Relaxed structures: Fddd TiGe2(010) on Pnnm FeP2(001)

4 cells of TiGe2(010) on 3 of FeP2(001), with [101] along [100]; the film is strained by −2.3% and −3.2% in the plane and +1.5% along its normal. The learned potential PET-MAD placed the film on the substrate, for up to three pairs of terminations. DFT then relaxed up to 6 Å on each side of the interface, with the rest of the substrate held and the rest of the film rigid, and the same atoms of each slab alone.

The interface (51 Fe, 48 Ge, 102 P and 24 Ti atoms), relaxed in r2SCAN+rVV10:
225
Lattice="4.9182 0 0 0 16.8633 0 0 0 50.4" pbc="T T F"
P 0.801 2.02 7.647
P 4.126 3.601 7.643
P 0.801 7.641 7.647
P 4.126 9.222 7.643
P 0.801 13.262 7.647
P 4.126 14.843 7.643
Fe 0.003 0.001 7.659
Fe 0.003 5.622 7.659
Fe 0.003 11.243 7.659
P 3.302 0.743 8.845
P 1.624 4.885 8.841
P 3.302 6.364 8.845
P 1.624 10.506 8.841
P 3.302 11.985 8.845
P 1.624 16.128 8.841
Fe 2.461 2.813 8.87
Fe 2.461 8.435 8.87
Fe 2.461 14.056 8.87
P 0.84 2.074 10.248
P 4.081 3.555 10.248
P 0.84 7.695 10.248
P 4.081 9.176 10.248
P 0.84 13.316 10.248
P 4.081 14.797 10.248
Fe 0.003 0.002 10.271
Fe 0.003 5.623 10.271
Fe 0.003 11.245 10.271
P 3.301 0.731 11.587
Fe 2.46 2.811 11.59
P 1.619 4.89 11.587
P 3.301 6.352 11.587
Fe 2.46 8.432 11.59
P 1.619 10.511 11.587
P 3.301 11.973 11.587
Fe 2.46 14.054 11.59
P 1.619 16.132 11.587
Fe 0 0 12.931
P 0.84 2.076 12.931
P 4.078 3.545 12.931
Fe 0 5.621 12.931
P 0.84 7.697 12.931
P 4.078 9.166 12.931
Fe 0 11.242 12.931
P 0.84 13.318 12.931
P 4.078 14.787 12.931
P 3.299 0.735 14.287
Fe 2.459 2.81 14.287
P 1.619 4.886 14.287
P 3.299 6.356 14.287
Fe 2.459 8.432 14.287
P 1.619 10.508 14.287
P 3.299 11.977 14.287
Fe 2.459 14.053 14.287
P 1.619 16.129 14.287
Fe 0 0 15.642
P 0.84 2.076 15.642
P 4.078 3.545 15.642
Fe 0 5.621 15.642
P 0.84 7.697 15.642
P 4.078 9.166 15.642
Fe 0 11.242 15.642
P 0.84 13.318 15.642
P 4.078 14.787 15.642
P 3.299 0.735 16.997
Fe 2.459 2.81 16.997
P 1.619 4.886 16.997
P 3.299 6.356 16.997
Fe 2.459 8.432 16.997
P 1.619 10.508 16.997
P 3.299 11.977 16.997
Fe 2.459 14.053 16.997
P 1.619 16.129 16.997
Fe 0 0 18.353
P 0.84 2.076 18.353
P 4.078 3.545 18.353
Fe 0 5.621 18.353
P 0.84 7.697 18.353
P 4.078 9.166 18.353
Fe 0 11.242 18.353
P 0.84 13.318 18.353
P 4.078 14.787 18.353
P 3.299 0.735 19.708
Fe 2.459 2.81 19.708
P 1.619 4.886 19.708
P 3.299 6.356 19.708
Fe 2.459 8.432 19.708
P 1.619 10.508 19.708
P 3.299 11.977 19.708
Fe 2.459 14.053 19.708
P 1.619 16.129 19.708
Fe 0 0 21.064
P 0.84 2.076 21.064
P 4.078 3.545 21.064
Fe 0 5.621 21.064
P 0.84 7.697 21.064
P 4.078 9.166 21.064
Fe 0 11.242 21.064
P 0.84 13.318 21.064
P 4.078 14.787 21.064
P 3.299 0.735 22.419
Fe 2.459 2.81 22.419
P 1.619 4.886 22.419
P 3.299 6.356 22.419
Fe 2.459 8.432 22.419
P 1.619 10.508 22.419
P 3.299 11.977 22.419
Fe 2.459 14.053 22.419
P 1.619 16.129 22.419
Fe 0 0 23.774
P 0.84 2.076 23.774
P 4.078 3.545 23.774
Fe 0 5.621 23.774
P 0.84 7.697 23.774
P 4.078 9.166 23.774
Fe 0 11.242 23.774
P 0.84 13.318 23.774
P 4.078 14.787 23.774
P 3.293 0.73 25.093
Fe 2.464 2.821 25.119
P 1.622 4.897 25.137
P 3.31 6.363 25.145
Fe 2.457 8.427 25.144
P 3.3 11.976 25.149
Fe 2.456 14.053 25.123
P 1.612 16.112 25.12
P 1.611 10.513 25.158
P 0.853 2.063 26.445
P 4.097 3.556 26.428
Fe 4.912 0.002 26.455
Fe 0.014 5.621 26.522
P 0.835 7.71 26.489
P 4.06 9.184 26.507
Fe 4.908 11.241 26.487
P 0.839 13.311 26.507
P 4.068 14.771 26.501
P 3.26 0.689 27.718
Fe 2.479 2.813 27.787
Fe 2.444 14.059 27.837
P 3.321 6.37 27.946
Fe 2.455 8.421 27.864
P 1.604 10.521 27.944
P 3.304 12.001 27.893
P 1.575 16.097 27.854
P 1.644 4.933 27.954
P 4.206 3.617 28.937
Fe 4.886 0.065 29.125
P 0.734 7.78 29.094
P 0.904 2.139 29.158
Fe 4.883 11.235 29.221
Fe 0 5.636 29.323
P 3.999 9.161 29.324
P 0.873 13.334 29.322
P 3.999 14.823 29.329
Ge 3.421 1.522 30.107
Ti 2.353 3.869 30.44
Ti 2.59 7.231 30.414
Ge 3.337 11.702 30.781
Ge 1.332 16.252 30.814
Ge 4.915 6.896 31.447
Ti 0.963 11.835 31.385
Ge 0.004 4.19 31.493
Ti 3.69 16.212 31.529
Ge 2.194 9.497 31.824
Ge 4.791 14.023 32.015
Ge 2.181 1.75 32.267
Ge 2.383 5.63 32.582
Ge 4.761 9.799 32.86
Ge 2.334 14.038 32.857
Ge 4.658 1.385 32.974
Ti 1.119 16.186 33.539
Ti 1.159 7.72 33.642
Ti 3.566 11.926 33.576
Ti 3.534 3.532 33.698
Ge 3.6 7.726 34.349
Ge 1.105 11.892 34.252
Ge 3.566 16.131 34.329
Ge 1.073 3.509 34.394
Ge 4.799 5.629 34.922
Ge 2.349 9.832 34.969
Ge 4.805 14.014 34.998
Ge 2.319 1.381 35.06
Ti 2.341 5.609 35.571
Ti 4.778 1.392 35.746
Ti 4.806 9.83 35.715
Ti 2.342 14.038 35.73
Ge 3.566 3.502 36.47
Ge 1.107 7.718 36.47
Ge 3.566 11.933 36.47
Ge 1.107 16.149 36.47
Ge 1.106 3.502 37.179
Ge 3.565 7.718 37.179
Ge 1.106 11.934 37.179
Ge 3.565 16.15 37.179
Ti 2.336 1.393 37.932
Ti 4.795 5.609 37.932
Ti 2.336 9.825 37.932
Ti 4.795 14.04 37.932
Ge 4.794 1.398 38.654
Ge 2.335 5.614 38.654
Ge 4.794 9.83 38.654
Ge 2.335 14.045 38.654
Ge 3.565 3.506 39.346
Ge 1.106 7.722 39.346
Ge 3.565 11.938 39.346
Ge 1.106 16.154 39.346
Ti 1.108 3.504 40.003
Ti 3.567 7.72 40.003
Ti 1.108 11.935 40.003
Ti 3.567 16.151 40.003
Ge 2.342 1.396 40.946
Ge 4.801 5.612 40.946
Ge 2.342 9.828 40.946
Ge 4.801 14.044 40.946
Ge 4.802 1.408 41.541
Ge 2.343 5.624 41.541
Ge 4.802 9.84 41.541
Ge 2.343 14.056 41.541
Ti 3.56 3.508 42.122
Ti 1.101 7.724 42.122
Ti 3.56 11.94 42.122
Ti 1.101 16.155 42.122
Ge 1.096 3.54 42.875
Ge 3.555 7.756 42.875
Ge 1.096 11.972 42.875
Ge 3.555 16.188 42.875

The strained slab of Fddd TiGe2(010) alone (48 Ge and 24 Ti atoms), relaxed in r2SCAN+rVV10:
72
Lattice="4.9182 0 0 0 16.8633 0 0 0 25.6" pbc="T T F"
Ge 3.624 3.389 6.76
Ge 1.148 7.618 6.758
Ge 3.627 11.817 6.759
Ge 1.153 16.042 6.759
Ti 1.149 3.53 7.51
Ti 3.595 7.741 7.509
Ti 1.151 11.963 7.51
Ti 3.599 16.174 7.509
Ge 2.295 1.375 8.013
Ge 4.755 5.591 8.008
Ge 2.295 9.807 8.014
Ge 4.754 14.022 8.009
Ge 4.768 1.439 8.663
Ge 2.309 5.655 8.677
Ge 4.767 9.87 8.658
Ge 2.309 14.087 8.676
Ti 3.555 3.542 9.614
Ti 1.097 7.758 9.613
Ti 3.555 11.974 9.613
Ti 1.097 16.19 9.613
Ge 1.098 3.525 10.278
Ge 3.559 7.743 10.277
Ge 1.097 11.956 10.277
Ge 3.558 16.174 10.277
Ge 2.328 1.423 10.977
Ge 4.787 5.639 10.977
Ge 2.328 9.854 10.977
Ge 4.788 14.07 10.977
Ti 4.786 1.422 11.662
Ti 2.327 5.638 11.661
Ti 4.786 9.854 11.661
Ti 2.327 14.069 11.66
Ge 3.556 3.529 12.446
Ge 1.097 7.745 12.446
Ge 3.556 11.96 12.446
Ge 1.097 16.176 12.446
Ge 1.096 3.53 13.155
Ge 3.555 7.745 13.155
Ge 1.096 11.961 13.155
Ge 3.555 16.177 13.155
Ti 2.326 1.42 13.909
Ti 4.785 5.636 13.909
Ti 2.326 9.852 13.909
Ti 4.785 14.068 13.909
Ge 4.784 1.425 14.63
Ge 2.325 5.641 14.63
Ge 4.784 9.857 14.63
Ge 2.325 14.073 14.63
Ge 3.555 3.534 15.322
Ge 1.096 7.749 15.322
Ge 3.555 11.965 15.322
Ge 1.096 16.181 15.322
Ti 1.098 3.531 15.979
Ti 3.557 7.747 15.979
Ti 1.098 11.963 15.979
Ti 3.557 16.178 15.979
Ge 2.332 1.424 16.922
Ge 4.791 5.639 16.922
Ge 2.332 9.855 16.922
Ge 4.791 14.071 16.922
Ge 4.792 1.435 17.518
Ge 2.333 5.651 17.518
Ge 4.792 9.867 17.518
Ge 2.333 14.083 17.518
Ti 3.55 3.535 18.098
Ti 1.091 7.751 18.098
Ti 3.55 11.967 18.098
Ti 1.091 16.183 18.098
Ge 1.086 3.567 18.851
Ge 3.545 7.783 18.851
Ge 1.086 11.999 18.851
Ge 3.545 16.215 18.851
